Relaxed structures: F-43m BN(110) on C2/c BiO2(100)

6 cells of BN(110) on 2 of BiO2(100), with [1-10] along [010]; the film is strained by +2.7% and +1.2% in the plane and −0.4% along its normal. The learned potential PET-MAD placed the film on the substrate, for up to three pairs of terminations. DFT then relaxed up to 6 Å on each side of the interface, with the rest of the substrate held and the rest of the film rigid, and the same atoms of each slab alone.

The interface (B66Bi32N66O64), relaxed in r2SCAN+rVV10:
228
Lattice="5.1653 0 0 0 11.1246 0 0 0 51.2" pbc="T T F"
Bi 3.697 1.939 6.822
Bi 3.697 7.501 6.822
O 4.634 3.796 7.291
O 4.634 9.358 7.291
O 0.402 1.126 7.353
O 0.402 6.689 7.353
O 2.357 3.048 8.318
O 2.357 8.61 8.318
O 3.01 0.514 8.435
O 3.01 6.077 8.435
Bi 3.931 4.289 9.147
Bi 3.931 9.851 9.147
Bi 1.235 1.476 9.197
Bi 1.235 7.038 9.197
O 0.382 5.327 10.038
O 0.382 10.889 10.038
O 4.843 2.612 10.082
O 4.843 8.174 10.082
O 2.124 1.957 11.01
O 3.03 4.745 10.956
O 2.124 7.52 11.01
O 3.03 10.307 10.956
Bi 3.802 1.066 12.09
Bi 1.363 3.847 12.09
Bi 3.802 6.628 12.09
Bi 1.363 9.41 12.09
O 2.144 0.163 13.186
O 3.021 2.945 13.186
O 2.144 5.726 13.186
O 3.021 8.507 13.186
O 0.334 2.335 14.16
O 4.831 5.116 14.16
O 0.334 7.897 14.16
O 4.831 10.678 14.16
Bi 1.291 0.657 15.02
Bi 3.874 3.438 15.02
Bi 1.291 6.219 15.02
Bi 3.874 9 15.02
O 2.917 1.76 15.879
O 2.249 4.541 15.879
O 2.917 7.322 15.879
O 2.249 10.103 15.879
O 0.438 1.15 16.853
O 4.727 3.931 16.853
O 0.438 6.712 16.853
O 4.727 9.493 16.853
Bi 3.946 0.247 17.949
Bi 1.22 3.028 17.949
Bi 3.946 5.809 17.949
Bi 1.22 8.591 17.949
O 4.727 2.126 19.045
O 0.438 4.907 19.045
O 4.727 7.688 19.045
O 0.438 10.469 19.045
O 2.249 1.516 20.019
O 2.917 4.297 20.019
O 2.249 7.078 20.019
O 2.917 9.859 20.019
Bi 3.874 2.619 20.878
Bi 1.291 5.4 20.878
Bi 3.874 8.181 20.878
Bi 1.291 10.962 20.878
O 4.831 0.941 21.738
O 0.334 3.722 21.738
O 4.831 6.503 21.738
O 0.334 9.284 21.738
O 2.144 0.331 22.711
O 3.021 3.112 22.711
O 2.144 5.893 22.711
O 3.021 8.675 22.711
Bi 1.363 2.209 23.807
Bi 3.802 4.991 23.807
Bi 1.363 7.772 23.807
Bi 3.802 10.553 23.807
O 3.066 1.323 24.845
O 2.116 4.114 24.88
O 3.047 6.891 24.886
O 2.162 9.634 24.969
O 0.355 0.641 25.83
O 4.775 3.494 25.785
O 0.325 6.237 25.826
O 4.811 9.066 25.907
Bi 3.951 1.779 26.66
Bi 1.214 4.532 26.687
Bi 3.932 7.365 26.711
Bi 1.267 10.098 26.794
O 2.148 2.75 27.314
O 2.795 5.763 27.536
O 2.193 8.32 27.528
O 2.841 0.219 27.552
O 4.735 2.212 28.493
O 0.549 4.932 28.574
O 4.796 7.621 28.562
O 0.565 10.668 28.633
Bi 1.47 1.452 29
Bi 1.489 6.777 29.056
N 0.518 0.927 31.774
N 3.092 0.922 31.777
N 0.519 4.659 31.77
N 3.1 4.657 31.763
N 0.515 8.368 31.787
N 3.097 8.37 31.785
B 4.392 3.986 31.948
B 1.807 0.243 31.99
B 4.386 0.252 31.964
B 1.81 3.989 31.961
B 1.808 7.693 31.968
B 4.387 7.701 31.965
B 3.102 5.66 32.95
B 0.516 1.949 32.954
B 3.097 1.945 32.953
N 1.808 2.844 32.962
N 4.388 2.84 32.959
B 0.519 5.658 32.954
N 1.811 6.551 32.974
N 4.394 6.552 32.968
B 0.513 9.359 32.964
B 3.101 9.357 32.966
N 1.808 10.249 32.987
N 4.389 10.256 32.979
B 1.804 0.09 34.303
B 4.388 0.089 34.298
N 0.513 1.012 34.289
N 3.097 1.009 34.293
B 1.811 3.802 34.298
B 4.392 3.8 34.295
N 0.518 4.718 34.289
N 3.103 4.719 34.287
B 1.805 7.505 34.299
B 4.388 7.505 34.298
N 0.513 8.424 34.296
N 3.097 8.422 34.297
B 0.516 1.934 35.55
B 3.099 1.934 35.55
N 1.808 2.861 35.55
N 4.39 2.861 35.55
B 0.516 5.642 35.55
B 3.099 5.642 35.55
N 1.808 6.569 35.55
N 4.39 6.569 35.55
B 0.516 9.35 35.55
B 3.099 9.35 35.55
N 1.808 10.277 35.55
N 4.39 10.277 35.55
B 1.808 0.08 36.822
B 4.39 0.08 36.822
N 0.516 1.007 36.822
N 3.099 1.007 36.822
B 1.808 3.788 36.822
B 4.39 3.788 36.822
N 0.516 4.715 36.822
N 3.099 4.715 36.822
B 1.808 7.496 36.822
B 4.39 7.496 36.822
N 0.516 8.423 36.822
N 3.099 8.423 36.822
B 0.516 1.934 38.094
B 3.099 1.934 38.094
N 1.808 2.861 38.094
N 4.39 2.861 38.094
B 0.516 5.642 38.094
B 3.099 5.642 38.094
N 1.808 6.569 38.094
N 4.39 6.569 38.094
B 0.516 9.35 38.094
B 3.099 9.35 38.094
N 1.808 10.277 38.094
N 4.39 10.277 38.094
B 1.808 0.08 39.366
B 4.39 0.08 39.366
N 0.516 1.007 39.366
N 3.099 1.007 39.366
B 1.808 3.788 39.366
B 4.39 3.788 39.366
N 0.516 4.715 39.366
N 3.099 4.715 39.366
B 1.808 7.496 39.366
B 4.39 7.496 39.366
N 0.516 8.423 39.366
N 3.099 8.423 39.366
B 0.516 1.934 40.638
B 3.099 1.934 40.638
N 1.808 2.861 40.638
N 4.39 2.861 40.638
B 0.516 5.642 40.638
B 3.099 5.642 40.638
N 1.808 6.569 40.638
N 4.39 6.569 40.638
B 0.516 9.35 40.638
B 3.099 9.35 40.638
N 1.808 10.277 40.638
N 4.39 10.277 40.638
B 1.81 0.085 41.883
B 4.393 0.085 41.883
N 0.518 1.008 41.897
N 3.101 1.008 41.897
B 1.81 3.793 41.883
B 4.393 3.793 41.883
N 0.518 4.716 41.897
N 3.101 4.716 41.897
B 1.81 7.502 41.883
B 4.393 7.502 41.883
N 0.518 8.424 41.897
N 3.101 8.424 41.897
B 0.521 1.939 43.225
B 3.104 1.939 43.225
N 1.812 2.833 43.212
N 4.394 2.833 43.212
B 0.521 5.647 43.225
B 3.104 5.647 43.225
N 1.812 6.541 43.212
N 4.394 6.541 43.212
B 0.521 9.355 43.225
B 3.104 9.355 43.225
N 1.812 10.249 43.212
N 4.394 10.249 43.212
B 1.813 0.274 44.202
B 4.396 0.274 44.202
B 1.813 3.982 44.202
B 4.396 3.982 44.202
B 1.813 7.69 44.202
B 4.396 7.69 44.202
N 0.523 0.932 44.411
N 3.105 0.932 44.411
N 0.523 4.64 44.411
N 3.105 4.64 44.411
N 0.523 8.348 44.411
N 3.105 8.348 44.411
